Relaxed structures: Fddd RuAl2(111) on P31c Si3N4(10-10)

4 cells of RuAl2(111) on 2 of Si3N4(10-10), with [1-21] along [1-213]; the film is strained by +1.9% and −4.5% in the plane and +0.6% along its normal. The learned potential PET-MAD placed the film on the substrate, for up to three pairs of terminations. DFT then relaxed up to 6 Å on each side of the interface, with the rest of the substrate held and the rest of the film rigid, and the same atoms of each slab alone.

The interface (96 Al, 96 N, 48 Ru and 72 Si atoms), relaxed in r2SCAN+rVV10:
312
Lattice="5.6136 7.7442 0 -5.6136 7.7442 0 0 0 56" pbc="T T F"
Si -0.043 0.753 7.072
Si -0.043 8.497 7.072
N -4.016 8.797 7.214
N 1.598 8.797 7.214
N 2.188 3.832 7.349
N 2.188 11.576 7.349
N -1.338 9.376 7.544
N 4.275 9.376 7.544
N 0.08 6.882 7.563
N 0.08 14.626 7.563
Si -2.974 10.081 7.696
Si 2.639 10.081 7.696
N -2.663 6.314 7.92
N 2.951 6.314 7.92
Si -3.933 7.311 8.174
Si 1.681 7.311 8.174
Si -2.955 4.718 8.664
Si 2.658 4.718 8.664
Si -1.159 6.425 8.683
Si 4.455 6.425 8.683
N -1.267 4.861 9.359
Si -1.208 9.325 9.362
Si 4.406 9.325 9.362
N -1.267 12.605 9.359
N -2.721 10.049 9.513
N 2.893 10.049 9.513
N -4.028 7.73 9.844
N 1.585 7.73 9.844
N 0.167 2.43 9.851
N -1.152 7.704 9.857
N 4.462 7.704 9.857
N 0.167 10.174 9.851
N 1.467 4.974 9.977
N 1.467 12.718 9.977
Si -0.031 4.106 10.289
Si -0.031 11.85 10.289
Si -4.014 9.356 10.375
Si 1.6 9.355 10.375
Si -3.997 6.413 10.927
Si 1.617 6.413 10.927
Si -1.172 7.4 11.53
Si 4.442 7.4 11.53
N -2.595 6.502 11.926
N 0.223 6.506 11.949
N 3.018 6.502 11.926
N 0.223 14.25 11.949
N -0.316 3.872 12.021
N -0.316 11.616 12.021
N -4.083 9.431 12.096
N 1.53 9.431 12.096
N -1.277 8.902 12.401
N 4.337 8.902 12.401
Si -0.001 2.301 12.672
Si -0.001 10.045 12.672
Si -0.001 5.221 13.056
Si -0.001 12.966 13.056
Si -2.808 9.093 13.221
Si 2.806 9.093 13.221
Si -2.808 6.173 13.605
Si 2.806 6.173 13.605
N 1.53 5.03 13.876
N 1.53 12.774 13.876
N -1.277 5.559 14.181
N -1.277 13.303 14.181
N -3.123 7.744 14.256
N 2.491 7.744 14.256
N 0.218 2.664 14.358
N -2.589 10.372 14.379
N 0.218 10.409 14.358
N 3.025 10.372 14.379
Si 1.64 3.558 14.792
Si 1.64 11.303 14.792
Si -1.166 2.557 15.37
Si -1.166 10.301 15.37
Si -1.166 5.501 15.914
Si -2.808 7.966 15.942
Si 2.806 7.966 15.942
Si -1.166 13.245 15.914
N -1.277 8.772 16.187
N 4.337 8.772 16.187
N -1.163 3.872 16.492
N 1.644 3.872 16.492
N -2.589 6.324 16.471
N 0.218 6.324 16.513
N 3.025 6.324 16.471
N -1.163 11.616 16.492
N 1.644 11.616 16.492
N 0.218 14.068 16.513
N -4.083 8.772 16.797
N 1.53 8.772 16.797
Si -0.001 0.222 17.041
Si -0.001 7.966 17.041
Si -3.973 5.501 17.07
Si 1.64 5.501 17.07
Si 1.64 2.557 17.613
Si 1.64 10.301 17.613
Si -1.166 3.558 18.191
Si -1.166 11.303 18.191
N 0.218 2.628 18.605
N -2.589 10.409 18.626
N 0.218 10.372 18.605
N 3.024 10.409 18.626
N -0.316 7.744 18.727
N 5.298 7.744 18.727
N 1.53 5.559 18.803
N 1.53 13.303 18.803
N -1.277 5.03 19.108
N -1.277 12.774 19.108
Si -0.001 6.173 19.378
Si -0.001 13.917 19.378
Si -0.001 1.349 19.762
Si -0.001 9.093 19.762
Si -2.808 5.221 19.928
Si 2.806 5.221 19.928
Si -2.808 10.045 20.312
Si 2.806 10.045 20.312
N -4.083 8.902 20.583
N 1.53 8.902 20.583
N -1.293 9.416 20.862
N 4.354 9.459 20.893
N 2.48 3.877 20.976
N 2.514 11.625 20.98
N -2.585 6.488 21.103
N 0.224 6.505 21.059
N 3.03 6.519 21.051
N 0.227 14.283 21.063
Si -3.969 7.433 21.525
Si 1.638 7.419 21.476
Si -1.153 6.408 22.081
Si 4.44 6.464 22.052
Si -1.135 1.674 22.631
Si -1.169 9.385 22.584
Si -2.783 4.121 22.675
Si 2.783 4.107 22.672
N -1.3 12.689 22.867
N -1.262 4.929 23.011
N 0.24 10.246 23.035
N -3.973 7.745 23.235
N 1.626 7.732 23.152
N -1.154 7.751 23.153
N 4.463 7.78 23.165
N -2.58 10.203 23.183
N 3.038 10.213 23.168
N 0.229 2.477 23.331
N 1.555 12.672 23.54
N 1.542 4.884 23.631
Si 1.609 9.389 23.645
Si 0.007 11.857 23.647
Si -3.946 9.373 23.818
Si -0.022 4.105 23.972
Si -4.009 6.441 24.415
Si 1.611 6.454 24.358
Si -1.132 7.383 24.823
Si 4.452 7.462 24.857
N -0.428 11.582 25.26
N 0.165 14.269 25.345
N 0.24 6.581 25.371
N 2.914 6.866 25.398
N 1.417 9.44 25.355
N -2.654 6.765 25.466
N -0.351 3.806 25.641
N -3.963 9.368 25.614
N -1.256 8.838 25.772
N 4.334 8.861 25.861
Si -0.099 10.102 25.977
Si 0.085 2.245 26.252
Si 2.364 8.376 26.295
Si -2.745 8.268 26.495
Al -0.436 12.925 26.462
Al 0.202 6.81 27.25
Al -0.83 4.312 27.416
Al -3.223 10.769 27.47
Al 4.273 8.582 27.717
Ru -2.384 6.399 28.136
Al 2.828 5.884 28.167
Al -0.024 9.675 28.386
Al -4.348 7.913 28.47
Ru -1.142 11.842 28.485
Ru 1.859 8.09 28.571
Ru 0.28 2.393 28.666
Al 0.841 13.33 29.289
Ru 0.378 5.41 29.384
Ru -2.486 9.284 29.461
Ru 4.613 7.283 29.621
Ru 1.596 11.081 29.602
Al -0.625 7.626 29.703
Al 3.654 9.796 29.808
Al 2.268 3.882 29.855
Al -2.065 4.797 30.185
Al 2.2 6.738 30.699
Al -0.643 10.612 30.745
Al 0.749 1.053 30.818
Al -2.901 7.182 30.995
Al -1.311 13.048 31.046
Al -0.059 3.462 31.072
Al 1.373 9.11 31.064
Al 1.339 12.251 31.836
Al -0.192 6.317 31.879
Al 4.062 8.305 31.944
Al -2.917 10.236 31.964
Ru 1.774 4.81 32.246
Ru -1.037 8.639 32.236
Ru 3.192 10.632 32.232
Ru 0.39 14.5 32.296
Ru 0.364 2.025 33.182
Ru -2.443 5.897 33.182
Ru 1.768 7.833 33.182
Ru -1.039 11.705 33.182
Al -0.529 4.34 33.472
Al 3.681 6.276 33.472
Al -3.336 8.212 33.472
Al 0.874 10.148 33.472
Al 2.194 3.462 34.379
Al -0.613 7.334 34.379
Al 3.597 9.27 34.379
Al 0.79 13.142 34.379
Al -0.009 0.033 34.739
Al -2.815 3.905 34.739
Al 1.395 5.841 34.739
Al -1.412 9.713 34.739
Al -0.09 3.027 35.645
Al -2.897 6.899 35.645
Al 1.313 8.835 35.645
Al -1.494 12.707 35.645
Ru -0.986 5.339 35.936
Ru 3.224 7.275 35.936
Ru -3.792 9.211 35.936
Ru 0.418 11.147 35.936
Ru 1.796 4.495 36.88
Ru -1.011 8.367 36.88
Ru 3.199 10.303 36.88
Ru 0.392 14.176 36.88
Al -0.501 1.002 37.17
Al -3.308 4.874 37.17
Al 0.902 6.81 37.17
Al -1.905 10.682 37.17
Al -0.585 3.996 38.077
Al 3.625 5.932 38.077
Al -3.392 7.869 38.077
Al 0.819 9.805 38.077
Al 1.423 2.503 38.437
Al -1.384 6.375 38.437
Al 2.826 8.311 38.437
Al 0.02 12.184 38.437
Al 1.341 5.497 39.343
Al -1.466 9.369 39.343
Al 2.744 11.305 39.343
Al -0.062 15.178 39.343
Ru -0.958 2.001 39.634
Ru -3.764 5.873 39.634
Ru 0.446 7.809 39.634
Ru -2.361 11.681 39.634
Ru -0.983 5.03 40.579
Ru 3.227 6.966 40.579
Ru -3.79 8.902 40.579
Ru 0.421 10.838 40.579
Al 0.93 3.472 40.868
Al -1.876 7.344 40.868
Al 2.334 9.28 40.868
Al -0.473 13.152 40.868
Al 0.847 6.467 41.775
Al 5.057 8.403 41.775
Al -1.96 10.339 41.775
Al 2.25 12.275 41.775
Al -1.356 3.038 42.135
Al 2.854 4.974 42.135
Al -4.162 6.91 42.135
Al 0.048 8.846 42.135
Al 1.369 2.159 43.042
Al -1.438 6.032 43.042
Al 2.773 7.968 43.042
Al -0.034 11.84 43.042
Ru 0.474 4.471 43.332
Ru -2.333 8.343 43.332
Ru 1.877 10.28 43.332
Ru -0.929 14.152 43.332
Ru -0.97 1.688 44.244
Ru -3.777 5.561 44.244
Ru 0.433 7.497 44.244
Ru -2.373 11.369 44.244
Al -1.861 4.008 44.582
Al 2.35 5.944 44.582
Al -4.667 7.88 44.582
Al -0.457 9.816 44.582
Al 0.827 3.137 45.472
Al -1.98 7.009 45.472
Al 2.231 8.945 45.472
Al -0.576 12.817 45.472
Al 0.044 5.532 45.872
Al 4.254 7.468 45.872
Al -2.763 9.404 45.872
Al 1.447 11.34 45.872
Al -1.444 2.599 46.705
Al 2.767 4.535 46.705
Al -4.25 6.471 46.705
Al -0.04 8.407 46.705
Ru 0.503 1.117 46.948
Ru -2.304 4.99 46.948
Ru 1.906 6.926 46.948
Ru -0.901 10.798 46.948
Ru 0.498 4.231 47.956
Ru -2.309 8.103 47.956
Ru 1.901 10.039 47.956
Ru -0.905 13.911 47.956
Al -0.602 6.375 48.431
Al 3.608 8.311 48.431
Al -3.409 10.247 48.431
Al 0.801 12.183 48.431
Al -1.769 3.576 48.994
Al 2.441 5.512 48.994
Al -4.576 7.448 48.994
Al -0.366 9.384 48.994

The strained slab of Fddd RuAl2(111) alone (96 Al and 48 Ru atoms), relaxed in r2SCAN+rVV10:
144
Lattice="5.6136 7.7442 0 -5.6136 7.7442 0 0 0 34.56" pbc="T T F"
Al -0.274 6.909 6.518
Al 3.937 8.845 6.518
Al -3.08 10.781 6.518
Al 1.13 12.717 6.518
Al -1.446 4.101 7.096
Al 2.764 6.037 7.096
Al -4.253 7.973 7.096
Al -0.042 9.909 7.096
Ru 0.265 2.38 7.562
Ru -2.542 6.252 7.562
Ru 1.668 8.188 7.562
Ru -1.138 12.06 7.562
Ru 0.247 5.474 8.554
Ru 4.457 7.41 8.554
Ru -2.56 9.346 8.554
Ru 1.65 11.282 8.554
Al 2.219 4.01 8.828
Al -0.588 7.882 8.828
Al 3.622 9.818 8.828
Al 0.815 13.69 8.828
Al 0.716 1.03 9.649
Al -2.09 4.902 9.649
Al 2.12 6.838 9.649
Al -0.687 10.71 9.649
Al -0.043 3.45 10.065
Al -2.849 7.322 10.065
Al 1.361 9.258 10.065
Al -1.446 13.131 10.065
Al -0.174 6.433 10.941
Al 4.036 8.369 10.941
Al -2.981 10.305 10.941
Al 1.23 12.241 10.941
Ru 1.748 4.883 11.277
Ru -1.058 8.755 11.277
Ru 3.152 10.691 11.277
Ru 0.345 14.563 11.277
Ru 0.329 2.095 12.206
Ru -2.477 5.967 12.206
Ru 1.733 7.903 12.206
Ru -1.074 11.775 12.206
Al -0.564 4.41 12.496
Al 3.646 6.346 12.496
Al -3.371 8.282 12.496
Al 0.839 10.218 12.496
Al 2.159 3.532 13.403
Al -0.648 7.404 13.403
Al 3.562 9.34 13.403
Al 0.756 13.212 13.403
Al -0.043 0.103 13.763
Al -2.85 3.975 13.763
Al 1.36 5.911 13.763
Al -1.447 9.783 13.763
Al -0.125 3.097 14.669
Al -2.932 6.969 14.669
Al 1.278 8.905 14.669
Al -1.529 12.777 14.669
Ru -1.02 5.409 14.96
Ru 3.19 7.345 14.96
Ru -3.827 9.281 14.96
Ru 0.383 11.217 14.96
Ru 1.761 4.565 15.905
Ru -1.046 8.437 15.905
Ru 3.164 10.373 15.905
Ru 0.357 14.245 15.905
Al -0.536 1.072 16.194
Al -3.343 4.944 16.194
Al 0.868 6.88 16.194
Al -1.939 10.752 16.194
Al -0.62 4.066 17.101
Al 3.591 6.002 17.101
Al -3.426 7.938 17.101
Al 0.784 9.874 17.101
Al 1.388 2.573 17.461
Al -1.419 6.445 17.461
Al 2.792 8.381 17.461
Al -0.015 12.253 17.461
Al 1.306 5.567 18.368
Al -1.501 9.439 18.368
Al 2.71 11.375 18.368
Al -0.097 15.247 18.368
Ru -0.992 2.071 18.658
Ru -3.799 5.943 18.658
Ru 0.411 7.879 18.658
Ru -2.396 11.751 18.658
Ru -1.018 5.1 19.603
Ru 3.192 7.035 19.603
Ru -3.825 8.972 19.603
Ru 0.386 10.908 19.603
Al 0.896 3.542 19.893
Al -1.911 7.414 19.893
Al 2.299 9.35 19.893
Al -0.508 13.222 19.893
Al 0.812 6.537 20.8
Al 5.022 8.473 20.8
Al -1.995 10.409 20.8
Al 2.215 12.345 20.8
Al -1.391 3.108 21.16
Al 2.82 5.043 21.16
Al -4.197 6.98 21.16
Al 0.013 8.916 21.16
Al 1.334 2.229 22.066
Al -1.472 6.101 22.066
Al 2.738 8.037 22.066
Al -0.069 11.91 22.066
Ru 0.439 4.541 22.357
Ru 4.649 6.477 22.357
Ru -2.368 8.413 22.357
Ru 1.843 10.349 22.357
Ru -1.005 1.758 23.268
Ru -3.812 5.63 23.268
Ru 0.399 7.566 23.268
Ru -2.408 11.439 23.268
Al -1.895 4.078 23.606
Al 2.315 6.014 23.606
Al -4.702 7.95 23.606
Al -0.492 9.886 23.606
Al 0.792 3.207 24.497
Al -2.014 7.079 24.497
Al 2.196 9.015 24.497
Al -0.611 12.887 24.497
Al 0.009 5.602 24.896
Al 4.22 7.538 24.896
Al -2.797 9.474 24.896
Al 1.413 11.41 24.896
Al -1.478 2.669 25.729
Al 2.732 4.605 25.729
Al -4.285 6.541 25.729
Al -0.075 8.477 25.729
Ru 0.468 1.187 25.972
Ru -2.339 5.06 25.972
Ru 1.871 6.995 25.972
Ru -0.936 10.868 25.972
Ru 0.463 4.301 26.98
Ru -2.344 8.173 26.98
Ru 1.867 10.109 26.98
Ru -0.94 13.981 26.98
Al -0.637 6.445 27.455
Al 3.573 8.381 27.455
Al -3.444 10.317 27.455
Al 0.766 12.253 27.455
Al -1.804 3.646 28.019
Al 2.406 5.582 28.019
Al -4.611 7.518 28.019
Al -0.401 9.454 28.019

The interface (96 Al, 96 N, 48 Ru and 72 Si atoms), relaxed in r2SCAN+rVV10:
312
Lattice="5.6136 7.7442 0 -5.6136 7.7442 0 0 0 56" pbc="T T F"
N 0.843 6.242 6.679
N 0.843 13.987 6.679
N -4.096 9.035 6.862
N 1.518 9.035 6.862
N -2.829 3.973 7.26
N 2.784 3.973 7.26
Si -4.936 7.752 7.37
Si 0.678 7.752 7.37
Si -3.775 5.329 7.562
Si 1.839 5.329 7.562
Si 1.753 2.566 7.871
Si 1.753 10.31 7.871
Si -1.454 3.574 8.529
Si -1.454 11.318 8.529
N 0.137 2.799 8.767
N 0.137 10.543 8.767
N -0.168 7.744 8.912
N 5.445 7.744 8.912
N -2.599 10.151 9.069
N 3.015 10.151 9.069
N 1.544 5.553 9.235
N 1.544 13.297 9.235
N -1.34 5.07 9.434
N -1.34 12.814 9.434
Si -0.017 6.179 9.689
Si -0.017 13.924 9.689
Si -0.034 1.431 9.957
Si -0.034 9.175 9.957
Si -2.817 5.232 10.352
Si 2.796 5.232 10.352
Si -2.828 9.982 10.719
Si 2.785 9.982 10.719
N -4.171 8.925 10.931
N 1.443 8.925 10.931
N -1.266 9.395 11.218
N 4.348 9.395 11.218
N 2.494 3.848 11.323
N 2.494 11.592 11.323
N 0.181 6.541 11.377
N 0.181 14.285 11.377
N -2.62 6.516 11.472
N 2.994 6.516 11.472
Si -4.027 7.454 11.833
Si 1.587 7.454 11.833
Si -1.166 6.429 12.419
Si 4.447 6.429 12.419
Si -1.166 1.629 12.962
Si -2.808 4.094 12.991
Si 2.806 4.094 12.991
Si -1.166 9.373 12.962
N -1.277 4.9 13.235
N -1.277 12.644 13.235
N -3.97 7.744 13.54
N -1.163 7.744 13.54
N 1.644 7.744 13.54
N 4.45 7.744 13.54
N -2.589 10.196 13.519
N 3.024 10.196 13.519
N 0.218 2.452 13.561
N 0.218 10.196 13.561
N 1.53 4.9 13.845
N 1.53 12.644 13.845
Si -0.001 4.094 14.09
Si -3.973 9.373 14.118
Si 1.64 9.373 14.118
Si -0.001 11.838 14.09
Si -3.973 6.429 14.662
Si 1.64 6.429 14.662
Si -1.166 7.431 15.24
Si 4.447 7.431 15.24
N -2.589 6.536 15.674
N 0.218 6.5 15.653
N 3.024 6.536 15.674
N 0.218 14.244 15.653
N -0.316 3.872 15.776
N -0.316 11.616 15.776
N -4.083 9.431 15.851
N 1.53 9.431 15.851
N -1.277 8.902 16.156
N 4.337 8.902 16.156
Si -0.001 2.301 16.427
Si -0.001 10.045 16.427
Si -0.001 5.221 16.811
Si -0.001 12.966 16.811
Si -2.808 9.093 16.976
Si 2.806 9.093 16.976
Si -2.808 6.173 17.36
Si 2.806 6.173 17.36
N 1.53 5.03 17.631
N 1.53 12.774 17.631
N -1.277 5.559 17.936
N -1.277 13.303 17.936
N -3.123 7.744 18.011
N 2.491 7.744 18.011
N 0.218 2.664 18.113
N -2.589 10.372 18.134
N 0.218 10.409 18.113
N 3.025 10.372 18.134
Si 1.64 3.558 18.547
Si 1.64 11.303 18.547
Si -1.166 2.557 19.125
Si -1.166 10.301 19.125
Si -1.166 5.501 19.669
Si -2.808 7.966 19.697
Si 2.806 7.966 19.697
Si -1.166 13.245 19.669
N -1.277 8.772 19.942
N 4.337 8.772 19.942
N -1.163 3.872 20.247
N 1.644 3.872 20.247
N -2.589 6.324 20.226
N 3.025 6.324 20.226
N -1.163 11.616 20.247
N 1.644 11.616 20.247
N 0.218 6.324 20.268
N 0.218 14.068 20.268
N -4.083 8.772 20.552
N 1.53 8.772 20.552
Si -0.001 0.222 20.796
Si -3.973 5.501 20.825
Si 1.64 5.501 20.825
Si -0.001 7.966 20.796
Si 1.649 2.557 21.362
Si 1.654 10.302 21.369
Si -1.16 11.305 21.939
Si -1.154 3.561 21.951
N 0.224 10.378 22.342
N 0.236 2.636 22.352
N -2.578 10.404 22.372
N 3.039 10.41 22.393
N -0.32 7.735 22.489
N 5.306 7.759 22.497
N 1.505 5.561 22.557
N 1.519 13.286 22.552
N -1.282 12.784 22.839
N -1.279 5.015 22.893
Si 0 13.92 23.131
Si -0.014 6.177 23.179
Si 0.023 1.376 23.525
Si 0.029 9.097 23.486
Si 2.799 5.245 23.647
Si -2.831 5.2 23.683
Si -2.794 10.043 24.055
Si 2.829 10.031 24.084
N -4.067 8.906 24.345
N 1.545 8.894 24.293
N -1.239 9.455 24.61
N -1.201 1.8 24.684
N 2.506 3.887 24.681
N 2.431 11.597 24.734
N -2.61 6.483 24.796
N 3.003 6.526 24.777
N 0.215 14.233 24.827
N 0.189 6.534 24.902
Si -3.977 7.424 25.314
Si 1.635 7.476 25.332
Si 4.407 6.48 25.781
Si -1.251 6.4 25.859
Si -1.127 9.291 26.325
Si 2.722 4.155 26.371
Si 2.734 11.668 26.422
Si -0.913 1.772 26.458
N -1.392 4.889 26.751
N 4.421 7.811 26.843
N -1.45 12.85 26.821
N -1.49 7.729 26.949
N 3.068 10.075 26.944
N -2.284 10.367 26.944
Al 2.61 8.284 27.483
Al 0.193 3.975 27.573
Al -3.529 7.798 27.731
Al -0.538 11.484 27.745
Ru 1.818 10.997 28.546
Al -2.124 5.187 28.612
Al 4.84 7.24 28.621
Al -3.138 10.653 28.604
Al 0.438 9.018 28.773
Ru 3.027 5.345 28.881
Ru 0.424 1.632 29.071
Ru -1.265 7.41 29.129
Ru -4.011 6.522 29.888
Al -1.65 2.978 30.026
Ru 0.253 4.551 29.984
Al 1.093 6.835 29.967
Ru 2.985 8.444 29.961
Ru -1.023 10.497 30.079
Al -0.375 12.861 30.173
Al -3.038 8.821 30.285
Al 2.625 4.067 31.082
Al -1.567 5.988 31.108
Al 5.413 7.949 31.091
Al 1.261 9.872 31.144
Al 0.6 2.584 31.489
Al 3.317 6.503 31.475
Al -0.744 8.352 31.477
Al 1.974 12.316 31.459
Al 0.708 5.615 32.347
Al 3.521 9.469 32.349
Al -3.525 7.515 32.395
Al -0.69 11.426 32.384
Ru -1.226 4.03 32.679
Ru 1.596 7.912 32.73
Ru -2.607 9.836 32.687
Ru 0.175 13.728 32.682
Ru 0.205 1.252 33.619
Ru 3.012 5.124 33.619
Ru -1.198 7.06 33.619
Ru 1.609 10.932 33.619
Al 1.099 3.566 33.909
Al -3.111 5.502 33.909
Al 3.905 7.438 33.909
Al -0.305 9.374 33.909
Al -1.624 2.689 34.816
Al 1.183 6.561 34.816
Al -3.028 8.497 34.816
Al -0.221 12.369 34.816
Al -0.825 5.068 35.176
Al -5.036 7.004 35.176
Al 1.981 8.94 35.176
Al -2.229 10.876 35.176
Al 0.66 2.254 36.082
Al 3.467 6.126 36.082
Al -0.743 8.062 36.082
Al 2.063 11.934 36.082
Ru 1.555 4.566 36.373
Ru -2.655 6.502 36.373
Ru 4.362 8.438 36.373
Ru 0.152 10.374 36.373
Ru -1.226 3.722 37.318
Ru 1.581 7.594 37.318
Ru -2.63 9.53 37.318
Ru 0.177 13.402 37.318
Al -0.333 6.037 37.607
Al -4.543 7.973 37.607
Al 2.474 9.909 37.607
Al -1.736 11.845 37.607
Al 1.154 3.223 38.514
Al -3.056 5.159 38.514
Al 3.961 7.095 38.514
Al -0.249 9.031 38.514
Al -0.854 1.73 38.874
Al 1.953 5.602 38.874
Al -2.257 7.538 38.874
Al 0.55 11.41 38.874
Al -0.772 4.724 39.781
Al 2.035 8.596 39.781
Al -2.175 10.532 39.781
Al 0.632 14.404 39.781
Ru 0.124 7.036 40.071
Ru -4.087 8.972 40.071
Ru 2.93 10.908 40.071
Ru -1.28 12.844 40.071
Ru 1.552 4.256 41.016
Ru -2.658 6.192 41.016
Ru 4.359 8.128 41.016
Ru 0.149 10.064 41.016
Al -0.361 2.699 41.306
Al 2.446 6.571 41.306
Al -1.764 8.507 41.306
Al 1.042 12.379 41.306
Al -0.277 5.693 42.213
Al -4.487 7.629 42.213
Al 2.53 9.566 42.213
Al -1.681 11.502 42.213
Al -2.285 4.2 42.573
Al 0.522 8.072 42.573
Al -3.688 10.008 42.573
Al -0.882 13.881 42.573
Al -0.8 1.386 43.479
Al 2.007 5.258 43.479
Al -2.203 7.194 43.479
Al 0.604 11.066 43.479
Ru 0.095 3.698 43.77
Ru 2.902 7.57 43.77
Ru -1.308 9.506 43.77
Ru 1.499 13.378 43.77
Ru 0.136 6.723 44.682
Ru -4.074 8.659 44.682
Ru 2.943 10.595 44.682
Ru -1.267 12.531 44.682
Al -1.78 5.171 45.019
Al 1.027 9.043 45.019
Al -3.184 10.979 45.019
Al -0.377 14.851 45.019
Al -0.258 2.364 45.91
Al 2.549 6.236 45.91
Al -1.661 8.172 45.91
Al 1.146 12.044 45.91
Al 0.525 4.759 46.309
Al -3.685 6.695 46.309
Al 3.332 8.631 46.309
Al -0.878 10.567 46.309
Al -2.197 3.761 47.142
Al 0.609 7.633 47.142
Al -3.601 9.57 47.142
Al -0.794 13.442 47.142
Ru 0.067 0.344 47.385
Ru 2.874 4.216 47.385
Ru -1.337 6.152 47.385
Ru 1.47 10.024 47.385
Ru 0.071 3.457 48.393
Ru 2.878 7.329 48.393
Ru -1.332 9.265 48.393
Ru 1.475 13.137 48.393
Al 1.172 5.602 48.868
Al -3.038 7.538 48.868
Al 3.979 9.474 48.868
Al -0.232 11.41 48.868
Al -1.871 4.739 49.432
Al 0.936 8.611 49.432
Al -3.275 10.547 49.432
Al -0.468 14.419 49.432
